Relaxed surfaces of Ir2Si3 (P63/mmc)

Miller indices refer to the conventional cell with roughly a = 3.8 Å, c = 12.4 Å. A slab's termination, or an adsorbate's site, needn't be the most stable one. Unless it was free, the lattice is the bulk crystal's, which may come from another functional.

A (10-10) slab (16 Ir and 24 Si atoms), relaxed in r2SCAN with the first 18 atoms held:
40
Lattice="3.7791 0 0 0 12.2889 0 0 0 27.4112" pbc="T T F"
Ir 0 1.702 11.524
Ir 0 4.442 11.524
Si 0 6.871 11.524
Si 0 11.562 11.524
Si 1.89 0.727 12.615
Si 1.89 5.418 12.615
Ir 1.89 7.847 12.615
Ir 1.89 10.587 12.615
Si 0 3.072 13.706
Si 0 9.217 13.706
Ir 1.89 1.702 14.797
Ir 1.89 4.442 14.797
Si 1.89 6.871 14.797
Si 1.89 11.562 14.797
Si 0 0.727 15.887
Si 0 5.418 15.887
Ir 0 7.847 15.887
Ir 0 10.587 15.887
Si 0 3.072 7.602
Ir 1.89 1.714 8.243
Ir 1.89 4.43 8.243
Si 1.89 6.807 8.354
Si 1.89 11.627 8.354
Si 0 0.733 9.354
Si 0 5.412 9.354
Ir 0 7.834 9.397
Ir 0 10.599 9.397
Si 1.89 3.072 10.357
Si 1.89 9.217 10.368
Si 1.89 3.072 17.043
Si 1.89 9.217 17.054
Ir 0 1.689 18.014
Ir 0 4.455 18.014
Si 0 6.877 18.057
Si 0 11.556 18.057
Si 1.89 0.662 19.057
Si 1.89 5.482 19.057
Ir 1.89 7.858 19.168
Ir 1.89 10.575 19.168
Si 0 9.217 19.809

A (10-10) slab (16 Ir and 24 Si atoms), relaxed in r2SCAN with the first 14 atoms held:
40
Lattice="3.7791 0 0 0 12.2889 0 0 0 26.3203" pbc="T T F"
Ir 0 1.702 11.524
Ir 0 4.442 11.524
Si 0 6.871 11.524
Si 0 11.562 11.524
Si 1.89 0.727 12.615
Si 1.89 5.418 12.615
Ir 1.89 7.847 12.615
Ir 1.89 10.587 12.615
Si 0 3.072 13.706
Si 0 9.217 13.706
Ir 1.89 1.702 14.797
Ir 1.89 4.442 14.797
Si 1.89 6.871 14.797
Si 1.89 11.562 14.797
Si 0 9.217 7.267
Si 0 3.072 7.606
Ir 1.89 1.712 8.242
Ir 1.89 4.433 8.242
Si 1.89 6.788 8.256
Si 1.89 11.645 8.256
Ir 0 7.848 9.276
Ir 0 10.585 9.276
Si 0 0.727 9.355
Si 0 5.418 9.355
Si 1.89 3.072 10.373
Si 1.89 9.217 10.416
Ir 0 7.849 15.85
Ir 0 10.584 15.85
Si 0 0.714 15.874
Si 0 5.431 15.874
Si 1.89 3.072 17.015
Si 1.89 9.217 17.04
Ir 0 1.644 18.026
Ir 0 4.501 18.026
Si 0 6.965 18.067
Si 0 11.468 18.067
Si 1.89 0.659 19.018
Si 1.89 5.485 19.018
Ir 1.89 7.873 19.057
Ir 1.89 10.56 19.057

A (0001) slab (4 Ir and 6 Si atoms), relaxed in r2SCAN:
10
Lattice="3.7791 0 0 -1.8896 3.2728 0 0 0 25.1559" pbc="T T F"
Si 0 2.182 7.353
Ir 1.89 1.091 8.148
Si 0 0 9.449
Ir 1.89 1.091 10.888
Si 0 2.182 11.851
Si 1.89 1.091 13.305
Ir 0 2.182 14.268
Si 0 0 15.707
Ir 0 2.182 17.007
Si 1.89 1.091 17.803

A (20-21) slab (28 Ir and 42 Si atoms), relaxed in r2SCAN with the first 29 atoms held:
70
Lattice="3.7791 0 0 1.8896 24.7948 0 0 0 26.8455" pbc="T T F"
Si 3.779 10.885 11.344
Si 1.89 4.651 11.614
Si 1.89 20.885 11.575
Ir 3.779 13.293 11.665
Ir 1.89 7.058 11.935
Ir 3.779 16.009 12.026
Ir 1.89 9.774 12.297
Si 3.779 18.416 12.347
Si 3.779 2.181 12.386
Si 1.89 12.182 12.617
Si 3.779 23.067 12.966
Si 3.779 8.272 13.197
Si 1.89 16.832 13.236
Ir 1.89 0.679 13.287
Ir 1.89 3.395 13.648
Ir 1.89 19.239 13.557
Ir 1.89 21.956 13.919
Si 1.89 5.803 13.969
Si 3.779 14.363 14.008
Si 1.89 24.363 14.239
Si 1.89 10.453 14.588
Si 3.779 20.453 14.819
Si 3.779 4.219 14.858
Ir 1.89 12.861 14.909
Ir 3.779 6.626 15.179
Ir 1.89 15.577 15.27
Ir 3.779 9.342 15.541
Si 1.89 1.749 15.63
Si 1.89 17.984 15.591
Ir 1.89 4.149 7.364
Si 1.89 6.53 7.571
Si 3.779 15.153 7.971
Si 1.89 11.332 8.218
Si 3.779 4.963 8.418
Ir 1.89 13.718 8.431
Ir 3.779 7.369 8.706
Ir 1.89 16.427 8.779
Ir 3.779 10.17 9.117
Si 1.89 2.634 9.204
Si 1.89 18.775 9.214
Si 3.779 12.592 9.381
Si 1.89 8.673 9.878
Si 1.89 23.585 9.89
Si 3.779 17.256 10.001
Ir 3.779 1.17 10.073
Ir 3.779 19.658 10.387
Ir 3.779 3.85 10.495
Si 1.89 14.807 10.686
Ir 3.779 22.42 10.735
Si 3.779 6.242 10.752
Si 1.89 0.075 10.985
Si 3.779 11.793 15.895
Si 1.89 22.632 16.2
Si 3.779 16.478 16.427
Ir 3.779 0.246 16.466
Si 1.89 7.795 16.491
Ir 3.779 2.986 16.832
Ir 3.779 18.814 16.795
Ir 3.779 21.507 17.128
Si 3.779 5.383 17.205
Si 1.89 13.698 17.19
Si 3.779 23.888 17.356
Si 1.89 20.072 17.593
Si 3.779 10.043 17.829
Si 1.89 3.869 17.991
Ir 3.779 12.454 18.172
Ir 1.89 6.203 18.436
Ir 1.89 8.9 18.746
Si 1.89 11.248 19.084
Si 3.779 7.477 19.234

A (10-11) slab (16 Ir and 24 Si atoms), relaxed in r2SCAN with the first 14 atoms held:
40
Lattice="3.7791 0 0 1.8896 12.7173 0 0 0 27.1448" pbc="T T F"
Si 1.89 3.832 11.628
Si 3.779 1.284 12.078
Si 3.779 10.05 12.155
Ir 1.89 6.179 12.253
Ir 3.779 12.397 12.78
Ir 1.89 8.826 12.958
Ir 1.89 2.327 13.485
Si 1.89 11.173 13.583
Si 3.779 7.222 13.66
Si 1.89 4.674 14.11
Si 3.779 2.989 14.79
Si 1.89 0.442 15.241
Si 1.89 9.208 15.317
Ir 3.779 5.336 15.415
Ir 1.89 3.889 7.364
Si 1.89 6.224 7.875
Si 3.779 4.562 8.508
Si 1.89 2.109 8.951
Ir 3.779 6.915 9.115
Si 1.89 10.95 9.143
Ir 3.779 0.569 9.67
Ir 3.779 9.67 9.845
Ir 3.779 3.174 10.411
Si 1.89 8.08 10.434
Si 3.779 12.065 10.419
Si 3.779 5.511 10.981
Ir 1.89 11.57 15.873
Ir 3.779 8.023 16.148
Ir 3.779 1.431 16.783
Si 3.779 10.4 16.774
Si 1.89 6.373 16.87
Si 3.779 3.82 17.252
Si 1.89 2.236 17.971
Si 1.89 12.095 18.292
Si 3.779 8.397 18.496
Ir 1.89 4.517 18.565
Ir 3.779 10.736 19.12
Ir 1.89 7.137 19.258
Si 3.779 5.654 19.545
Si 1.89 9.422 19.89
